Relaxed surfaces of Ba3B2N4 (Pm-3m)

Miller indices refer to the conventional cell with roughly a = 8.1 Å. A slab's termination, or an adsorbate's site, needn't be the most stable one. Unless it was free, the lattice is the bulk crystal's, which may come from another functional.

A (100) slab (12 B, 18 Ba and 24 N atoms), relaxed in r2SCAN with the first 27 atoms held:
54
Lattice="8.0557 0 0 0 8.0557 0 0 0 31.9115" pbc="T T F"
Ba 2.114 2.114 12.129
Ba 5.941 2.114 12.129
Ba 2.114 5.941 12.129
Ba 5.941 5.941 12.129
N 0 0 12.699
B 0 0 14.042
B 4.028 0 14.042
N 4.028 1.343 14.042
B 0 4.028 14.042
N 1.343 4.028 14.042
N 6.712 4.028 14.042
N 4.028 6.712 14.042
N 0 0 15.386
Ba 2.114 2.114 15.956
Ba 5.941 2.114 15.956
Ba 2.114 5.941 15.956
Ba 5.941 5.941 15.956
N 4.028 4.028 16.727
Ba 0 0 18.07
N 2.684 0 18.07
B 4.028 0 18.07
N 5.372 0 18.07
N 0 2.684 18.07
B 0 4.028 18.07
B 4.028 4.028 18.07
N 0 5.372 18.07
N 4.028 4.028 19.414
Ba 5.742 2.314 8.259
Ba 2.314 5.742 8.259
N 4.028 4.028 8.698
Ba 0 0 10.014
B 4.028 0 9.966
N 5.332 0.335 9.981
N 7.721 2.723 9.981
B 0 4.028 9.966
B 4.028 4.028 10.043
N 0.335 5.332 9.981
N 2.723 7.721 9.981
N 4.028 4.028 11.376
Ba 2.125 2.125 19.972
Ba 5.931 5.931 19.972
N 0 0 20.749
Ba 5.94 2.115 20.682
Ba 2.115 5.94 20.682
N 3.69 1.294 22.045
N 1.294 3.69 22.045
N 6.762 4.365 22.045
N 4.365 6.762 22.045
B 0 0 22.092
B 4.028 0 22.083
B 0 4.028 22.083
N 0 0 23.432
Ba 1.843 1.843 23.711
Ba 6.213 6.213 23.711

A (211) slab (24 B, 36 Ba and 48 N atoms), relaxed in r2SCAN with the first 34 atoms held:
108
Lattice="11.3925 0 0 0 13.9529 0 0 0 28.955" pbc="T T F"
Ba 5.696 1.221 12.669
Ba 0 0.989 12.833
Ba 0 4.651 12.833
B 5.696 4.651 12.833
Ba 0 8.313 12.833
B 5.696 11.627 12.833
Ba 5.696 8.081 12.997
N 1.898 3.101 13.929
N 9.495 3.101 13.929
N 5.696 5.427 13.93
N 1.898 10.078 13.929
N 9.494 10.078 13.929
N 5.696 12.403 13.93
Ba 2.706 12.732 14.395
Ba 8.687 12.732 14.395
B 2.848 2.325 14.477
B 8.544 2.325 14.477
B 2.848 9.302 14.477
B 8.544 9.302 14.477
Ba 2.99 5.872 14.56
Ba 8.402 5.872 14.56
N 3.798 1.55 15.026
N 7.594 1.55 15.026
N 0 6.201 15.025
N 3.798 8.526 15.026
N 7.594 8.526 15.026
N 0 13.177 15.025
Ba 0 10.523 15.958
B 0 0 16.122
Ba 5.696 0 16.122
Ba 5.696 3.662 16.122
B 0 6.976 16.122
Ba 5.696 10.291 16.122
Ba 0 3.43 16.286
Ba 2.51 1.352 8.124
B 2.498 4.516 8.148
Ba 8.694 1.628 8.26
B 2.976 12.133 8.289
N 3.589 3.938 8.546
N 11.319 1.222 8.755
N 3.714 11.219 8.825
N 8.299 4.041 8.909
N 10.557 8.118 8.977
N 7.289 11.558 9.003
Ba 10.654 5.574 9.055
Ba 5.616 9.254 9.263
Ba 5.965 5.307 9.433
B 11.372 2.133 9.744
B 11.054 9.081 9.739
Ba 0.038 12.593 9.761
Ba 5.765 12.871 9.782
N 3.912 0.725 10.541
N 0.021 10.027 10.632
N 7.692 0.886 10.674
N 7.365 7.658 10.715
N 0.041 3.007 10.756
N 3.901 7.857 10.824
B 2.921 13.94 11.109
B 8.606 0.03 11.176
Ba 2.945 3.646 11.191
Ba 2.727 10.362 11.231
Ba 8.611 10.418 11.208
B 2.98 7.025 11.333
B 8.376 6.953 11.258
Ba 8.432 3.483 11.362
N 5.677 3.869 11.735
N 5.68 10.831 11.746
N 9.523 13.156 11.699
N 1.93 13.272 11.694
N 2.083 6.216 11.938
N 9.348 6.224 11.852
N 7.779 12.388 17.017
N 3.651 12.38 17.103
N 11.374 0.782 17.22
N 11.376 7.773 17.209
N 7.626 5.332 17.261
N 3.827 5.448 17.256
Ba 2.736 1.168 17.593
B 8.677 11.579 17.622
Ba 2.915 8.186 17.747
Ba 8.423 8.242 17.724
B 2.68 11.651 17.697
Ba 8.642 1.005 17.764
B 2.91 4.621 17.779
B 8.617 4.664 17.846
N 9.597 10.747 18.131
N 5.737 1.644 18.199
N 1.669 10.946 18.24
N 1.996 3.765 18.281
N 5.717 8.577 18.323
N 9.608 3.926 18.414
B 5.675 2.518 19.21
Ba 0.069 5.733 19.173
Ba 5.735 6.011 19.194
B 5.358 9.523 19.216
Ba 0.269 13.296 19.522
Ba 11.312 9.35 19.691
Ba 4.958 13.03 19.9
N 2.602 0.61 20.046
N 1.593 7.046 19.952
N 4.861 10.486 19.978
N 9.41 7.385 20.129
N 5.622 3.429 20.2
N 9.285 0.713 20.409
Ba 2.997 3.023 20.695
B 8.672 6.471 20.666
B 8.194 0.135 20.807
Ba 8.207 3.299 20.831

A (211) slab (24 B, 36 Ba and 48 N atoms), relaxed in r2SCAN with the first 34 atoms held:
108
Lattice="11.3925 0 0 0 13.9529 0 0 0 28.955" pbc="T T F"
Ba 5.696 1.221 12.669
Ba 0 0.989 12.833
Ba 0 4.651 12.833
B 5.696 4.651 12.833
Ba 0 8.313 12.833
B 5.696 11.627 12.833
Ba 5.696 8.081 12.997
N 1.898 3.101 13.929
N 9.495 3.101 13.929
N 5.696 5.427 13.93
N 1.898 10.078 13.929
N 9.494 10.078 13.929
N 5.696 12.403 13.93
Ba 2.706 12.732 14.395
Ba 8.687 12.732 14.395
B 2.848 2.325 14.477
B 8.544 2.325 14.477
B 2.848 9.302 14.477
B 8.544 9.302 14.477
Ba 2.99 5.872 14.56
Ba 8.402 5.872 14.56
N 3.798 1.55 15.026
N 7.594 1.55 15.026
N 0 6.201 15.025
N 3.798 8.526 15.026
N 7.594 8.526 15.026
N 0 13.177 15.025
Ba 0 10.523 15.958
B 0 0 16.122
Ba 5.696 0 16.122
Ba 5.696 3.662 16.122
B 0 6.976 16.122
Ba 5.696 10.291 16.122
Ba 0 3.43 16.286
Ba 2.521 1.353 8.146
Ba 8.701 1.649 8.238
B 2.506 4.531 8.154
B 2.99 12.145 8.287
N 3.601 3.956 8.543
N 11.321 1.223 8.756
N 3.73 11.228 8.814
N 8.302 4.046 8.881
Ba 10.642 5.547 9.043
N 10.594 8.093 8.999
N 7.357 11.443 9.024
Ba 5.624 9.252 9.235
Ba 5.985 5.298 9.422
B 11.364 2.137 9.743
B 11.085 9.07 9.747
Ba 0.015 12.593 9.761
Ba 5.787 12.862 9.778
N 3.833 0.816 10.584
N 7.688 0.889 10.648
N 0.046 10.025 10.63
N 0.019 3.018 10.749
N 7.346 7.634 10.711
N 3.895 7.876 10.847
B 2.875 0.032 11.136
B 8.599 0.039 11.166
Ba 2.96 3.628 11.193
B 8.366 6.94 11.25
Ba 2.743 10.4 11.234
Ba 8.614 10.387 11.185
B 2.972 7.041 11.345
Ba 8.429 3.467 11.37
N 5.684 3.87 11.735
N 5.678 10.83 11.748
N 9.511 13.171 11.707
N 1.912 13.255 11.704
N 9.347 6.222 11.841
N 2.075 6.23 11.947
N 7.771 12.374 17.008
N 3.651 12.382 17.114
N 11.38 0.781 17.22
N 3.815 5.433 17.248
N 11.374 7.774 17.207
N 7.608 5.349 17.251
Ba 2.733 1.184 17.585
B 8.668 11.563 17.61
Ba 8.439 8.204 17.721
B 2.67 11.664 17.705
Ba 8.656 1.023 17.762
B 2.902 4.612 17.788
B 8.571 4.619 17.819
Ba 2.918 8.216 17.77
N 9.591 10.728 18.108
N 5.715 1.633 18.206
N 1.65 10.97 18.244
N 1.992 3.762 18.307
N 5.743 8.579 18.324
N 9.529 3.835 18.371
B 5.668 2.514 19.212
Ba 0.091 5.742 19.177
Ba 5.711 6.011 19.194
B 5.389 9.534 19.208
Ba 0.288 13.306 19.533
Ba 11.32 9.352 19.72
N 1.661 7.161 19.931
Ba 4.946 13.057 19.912
N 4.898 10.511 19.956
N 2.606 0.605 20.074
N 9.427 7.376 20.141
N 5.625 3.428 20.199
N 9.297 0.695 20.412
Ba 3.004 3.002 20.717
B 8.686 6.459 20.668
B 8.202 0.12 20.801
Ba 8.218 3.298 20.809

A (100) slab (12 B, 18 Ba and 24 N atoms), relaxed in r2SCAN with the first 27 atoms held:
54
Lattice="8.0557 0 0 0 8.0557 0 0 0 33.2549" pbc="T T F"
N 0 0 13.272
Ba 2.114 2.114 13.841
Ba 5.941 2.114 13.841
Ba 2.114 5.941 13.841
Ba 5.941 5.941 13.841
N 4.028 4.028 14.612
Ba 0 0 15.956
N 2.684 0 15.956
B 4.028 0 15.956
N 5.372 0 15.956
N 0 2.684 15.956
B 0 4.028 15.956
B 4.028 4.028 15.956
N 0 5.372 15.956
N 4.028 4.028 17.299
Ba 2.114 2.114 18.07
Ba 5.941 2.114 18.07
Ba 2.114 5.941 18.07
Ba 5.941 5.941 18.07
N 0 0 18.64
B 0 0 19.984
B 4.028 0 19.984
N 4.028 1.343 19.984
B 0 4.028 19.984
N 1.343 4.028 19.984
N 6.712 4.028 19.984
N 4.028 6.712 19.984
Ba 0 0.001 7.493
B 4.028 0 8.326
B 0 4.029 8.326
N 2.68 0 8.396
N 5.376 0 8.396
N 0 2.681 8.396
N 0 5.376 8.396
Ba 1.972 1.973 10.022
Ba 6.084 1.973 10.022
Ba 1.972 6.084 10.022
Ba 6.084 6.084 10.022
N 0 0.001 10.579
B 0 0 11.928
B 4.028 0 12.032
N 4.028 1.344 12.049
B 0 4.028 12.032
N 1.345 4.028 12.049
N 6.711 4.028 12.049
N 4.028 6.711 12.049
N 0 0.042 21.341
Ba 2.11 2.104 21.755
Ba 5.945 2.104 21.755
Ba 2.066 6.095 21.773
Ba 5.99 6.095 21.773
N 4.028 3.387 22.857
B 4.028 4.655 23.301
N 4.028 5.99 23.381

A (321) slab (30 B, 45 Ba and 60 N atoms), relaxed in r2SCAN with the first 50 atoms held:
135
Lattice="13.9529 0 0 4.651 17.4024 0 0 0 27.2841" pbc="T T F"
Ba 12.732 12.306 12.099
Ba 3.662 3.729 12.207
Ba 10.291 3.729 12.207
Ba 13.953 3.729 12.207
N 6.201 9.53 12.206
N 13.177 9.53 12.206
B 9.302 12.43 12.207
B 16.278 12.43 12.207
N 5.427 15.331 12.208
N 12.403 15.33 12.208
Ba 5.872 12.554 12.314
N 5.427 1.658 12.924
N 12.403 1.658 12.924
N 8.526 13.259 12.925
N 15.503 13.26 12.925
Ba 10.523 9.354 13.122
Ba 8.081 0.777 13.23
Ba 1.221 0.466 13.337
B 4.651 0.622 13.283
B 11.627 0.622 13.283
B 6.976 9.323 13.283
B 13.953 9.323 13.283
Ba 3.43 9.292 13.445
N 5.427 5.386 13.642
N 12.403 5.386 13.642
N 8.526 16.987 13.642
N 15.503 16.987 13.642
Ba 8.081 6.091 14.252
N 1.55 3.315 14.359
N 8.526 3.315 14.359
B 4.651 6.215 14.36
B 11.627 6.215 14.36
N 7.752 9.115 14.361
N 14.729 9.115 14.36
Ba 10.291 14.916 14.36
Ba 13.953 14.916 14.36
Ba 17.615 14.916 14.36
Ba 15.174 6.339 14.467
N 3.875 7.044 15.078
N 10.852 7.045 15.078
N 5.427 12.845 15.077
N 12.403 12.845 15.077
Ba 5.872 3.139 15.275
B 2.325 3.108 15.436
B 9.302 3.108 15.436
B 4.651 11.809 15.436
B 11.627 11.809 15.436
Ba 8.081 11.964 15.383
Ba 15.174 11.654 15.49
Ba 12.732 3.077 15.597
Ba 2.035 2.019 8.042
Ba 13.491 16.193 8.006
N 3.437 4.103 8.333
N 13.861 3.51 8.48
Ba 15.445 5.616 8.668
N 14.885 14.184 8.689
B 14.13 13.118 9.036
Ba 17.521 13.605 9.048
B 4.564 4.199 9.057
B 12.85 4.011 9.218
B 7.004 12.723 9.16
N 8.249 13.189 9.164
Ba 10.768 13.291 9.235
Ba 8.21 4.317 9.309
N 5.826 12.088 9.339
N 10.175 0.342 9.477
N 13.371 12.097 9.461
N 3.417 0.398 9.747
N 11.532 15.874 9.716
N 5.638 4.262 9.866
B 9.365 1.251 10.039
Ba 12.72 1.123 10.055
N 11.947 4.412 10.125
Ba 4.658 9.955 10.09
Ba 8.398 10.292 10.206
N 17.734 15.877 10.161
Ba 5.861 1.2 10.304
Ba 14.879 10.083 10.336
B 2.552 1.081 10.503
N 8.558 2.142 10.639
N 2.99 8.03 10.705
N 9.852 8.09 10.704
N 1.617 1.89 11.012
B 9.143 6.995 10.985
B 11.943 15.619 10.979
B 2.16 7.051 11.102
Ba 7.974 15.435 11.153
B 4.632 15.618 11.172
Ba 15.187 15.575 11.209
N 8.456 5.876 11.321
N 15.262 6.042 11.342
Ba 12.345 6.855 11.293
Ba 5.82 6.596 11.388
N 16.99 11.597 11.39
N 10.138 11.653 11.475
N 10.799 10.752 15.434
N 6.255 0.373 15.619
N 3.882 10.734 15.722
N 5.445 16.556 15.809
B 11.919 17.071 16.134
N 15.658 14.512 16.266
Ba 8.341 17.245 16.3
N 10.166 2.868 16.435
B 0.112 0.063 16.511
Ba 5.97 8.721 16.516
N 8.627 14.553 16.542
N 12.967 16.297 16.465
N 2.982 2.922 16.597
Ba 13.205 8.623 16.637
Ba 10.674 0.006 16.79
Ba 9.748 8.842 16.925
N 14.731 6.423 17.024
N 8.249 6.613 17.029
N 5.933 5.295 17.145
N 13.372 1.019 17.172
B 7.113 5.905 17.177
B 16.452 14.248 17.323
Ba 3.453 5.514 17.365
B 13.935 5.457 17.503
Ba 5.852 14.183 17.524
B 9.498 14.153 17.498
Ba 10.373 5.107 17.618
N 7.892 10.435 17.741
Ba 12.893 13.849 17.707
N 13.158 4.427 17.897
N 14.202 11.12 17.901
B 6.827 11.068 18.293
N 17.276 13.936 18.316
B 13.032 10.684 18.422
N 10.378 13.699 18.396
Ba 0.883 2.544 18.453
Ba 3.201 11.477 18.647
N 11.859 10.07 18.652
N 5.752 11.695 18.735
Ba 9.819 11.511 19.395

A (110) slab (12 B, 18 Ba and 24 N atoms), relaxed in r2SCAN with the first 23 atoms held:
54
Lattice="8.0557 0 0 0 11.3925 0 0 0 25.2946" pbc="T T F"
Ba 2.114 0 10.606
Ba 5.941 0 10.606
B 0 2.848 10.748
B 4.028 2.848 10.748
B 0 8.544 10.748
B 4.028 8.544 10.748
Ba 2.114 5.696 10.89
Ba 5.941 5.696 10.89
N 0 1.898 11.698
N 4.028 3.798 11.698
N 4.028 7.594 11.698
N 0 9.495 11.698
Ba 0 0 13.596
N 2.684 0 13.596
B 4.028 0 13.596
N 5.372 0 13.596
Ba 2.114 2.99 13.596
Ba 5.941 2.99 13.596
B 0 5.696 13.596
N 1.343 5.696 13.596
N 6.712 5.696 13.596
Ba 2.114 8.402 13.596
Ba 5.941 8.402 13.596
Ba 0 5.696 7.809
B 0 0 7.987
N 1.345 0 8.044
N 6.711 0 8.044
B 4.028 5.696 8.038
Ba 2.077 2.64 8.101
Ba 5.979 2.64 8.101
N 2.674 5.696 8.073
N 5.382 5.696 8.073
Ba 2.077 8.753 8.101
Ba 5.979 8.753 8.101
N 4.028 1.948 9.723
N 0 3.705 9.665
N 0 7.688 9.665
N 4.028 9.445 9.723
N 4.028 3.821 15.328
N 4.028 7.571 15.328
N 0 1.784 15.401
N 0 9.609 15.401
B 0 2.923 16.124
B 0 8.47 16.124
B 4.028 2.758 16.158
B 4.028 8.635 16.158
Ba 2.032 5.696 16.397
Ba 6.023 5.696 16.397
Ba 2.076 0 16.655
Ba 5.98 0 16.655
N 0 4.096 16.725
N 0 7.297 16.725
N 4.028 1.649 16.888
N 4.028 9.743 16.888
